Relaxed crystal structures

VO(PO4) (Pnma), relaxed in r2SCAN:
{"group": "Pnma", "cell": {"a": 7.655, "b": 6.151, "c": 7.079}, "sites": [["V", "4c", 0.1734, 0.25, 0.232], ["P", "4c", 0.8803, 0.25, 0.8819], ["O", "4c", 0.7177, 0.25, 0.0123], ["O", "4c", 0.0484, 0.25, 0.9978], ["O", "8d", 0.8743, 0.0503, 0.7539], ["O", "4c", 0.3657, 0.25, 0.1546]]}

NbVO5 (Pna21), relaxed in r2SCAN:
{"group": "Pna2_1", "cell": {"a": 11.897, "b": 6.966, "c": 5.545}, "sites": [["Nb", "4a", 0.0588, 0.3442, 0.27], ["V", "4a", 0.346, 0.5297, 0.2723], ["O", "4a", 0.0044, 0.4866, 0.9955], ["O", "4a", 0.127, 0.1458, 0.0307], ["O", "4a", 0.1199, 0.1697, 0.533], ["O", "4a", 0.2044, 0.4727, 0.2617], ["O", "4a", 0.423, 0.3222, 0.264]]}

NbVO5 (Pna21), relaxed in HSE06:
{"group": "Pna2_1", "cell": {"a": 11.857, "b": 6.956, "c": 5.538}, "sites": [["Nb", "4a", 0.0593, 0.3445, 0.273], ["V", "4a", 0.3463, 0.5292, 0.2637], ["O", "4a", 0.0019, 0.4946, 1.0027], ["O", "4a", 0.1249, 0.1542, 0.0097], ["O", "4a", 0.1234, 0.1608, 0.5157], ["O", "4a", 0.205, 0.4693, 0.2613], ["O", "4a", 0.425, 0.3246, 0.2614]]}

TaVO5 (Cc), relaxed in r2SCAN:
{"group": "Cc", "cell": {"a": 7.791, "b": 7.814, "c": 7.517, "beta": 118.82}, "sites": [["Ta", "4a", 0, 0.4972, 0.151], ["V", "4a", 0.0006, 0.1197, 0.8951], ["O", "4a", -0.0021, 0.2539, 0.715], ["O", "4a", 0.0034, 0.252, 0.0775], ["O", "4a", 0.2078, -0.0023, 0.9971], ["O", "4a", 0.7928, -0.0009, 0.7922], ["O", "4a", 0.0004, 0.442, 0.3968]]}

KVOF4 (Pna21), relaxed in r2SCAN:
{"group": "Pna2_1", "cell": {"a": 11.038, "b": 7.515, "c": 5.214}, "sites": [["K", "4a", 0.1779, 0.193, 0.23], ["V", "4a", 0.0623, 0.6913, 0.2905], ["O", "4a", 0.1035, 0.8619, 0.4439], ["F", "4a", 0.0082, 0.4363, 1.0551], ["F", "4a", 0.1131, 0.7507, 0.9763], ["F", "4a", 0.9089, 0.7481, 0.2039], ["F", "4a", 0.1923, 0.5478, 0.332]]}

V2O5 (Pna21), relaxed in r2SCAN:
{"group": "Pna2_1", "cell": {"a": 11.379, "b": 6.671, "c": 5.387}, "sites": [["V", "4a", 0.0553, 0.3492, 0.3227], ["V", "4a", 0.3438, 0.523, 0.29], ["O", "4a", 0.0083, 0.4763, 0.9848], ["O", "4a", 0.1312, 0.1199, 0.0607], ["O", "4a", 0.1108, 0.1954, 0.5582], ["O", "4a", 0.1958, 0.4729, 0.2555], ["O", "4a", 0.4227, 0.306, 0.2595]]}

NbVO5 (P4), relaxed in r2SCAN:
{"group": "P4", "cell": {"a": 6.777, "c": 4.048}, "sites": [["Nb", "1a", 0, 0, 0.803], ["Nb", "1b", 0.5, 0.5, 0.329], ["V", "2c", 0, 0.5, 0.5036], ["O", "1a", 0, 0, 0.2407], ["O", "1b", 0.5, 0.5, 0.7679], ["O", "4d", 0.2912, 0.0216, 0.7367], ["O", "4d", 0.5219, 0.208, 0.2685]]}

V2O5 (Pmc21), relaxed in r2SCAN:
{"group": "Pmc2_1", "cell": {"a": 6.427, "b": 7.388, "c": 8}, "sites": [["V", "2a", 0, 0.4943, 0.168], ["V", "2a", 0, 0.122, 0.88], ["V", "2b", 0.5, 0.9644, 0.9288], ["V", "2b", 0.5, 0.6298, 0.6253], ["O", "2a", 0, 0.2628, 0.7062], ["O", "2a", 0, 0.2573, 0.0464], ["O", "2a", 0, 0.4171, 0.3517], ["O", "2b", 0.5, 0.7806, 0.4661], ["O", "2b", 0.5, 0.7482, 0.807], ["O", "2b", 0.5, 0.8982, 0.1157], ["O", "4c", 0.2189, 0.9895, 0.878], ["O", "4c", 0.2806, 0.4989, 0.6129]]}
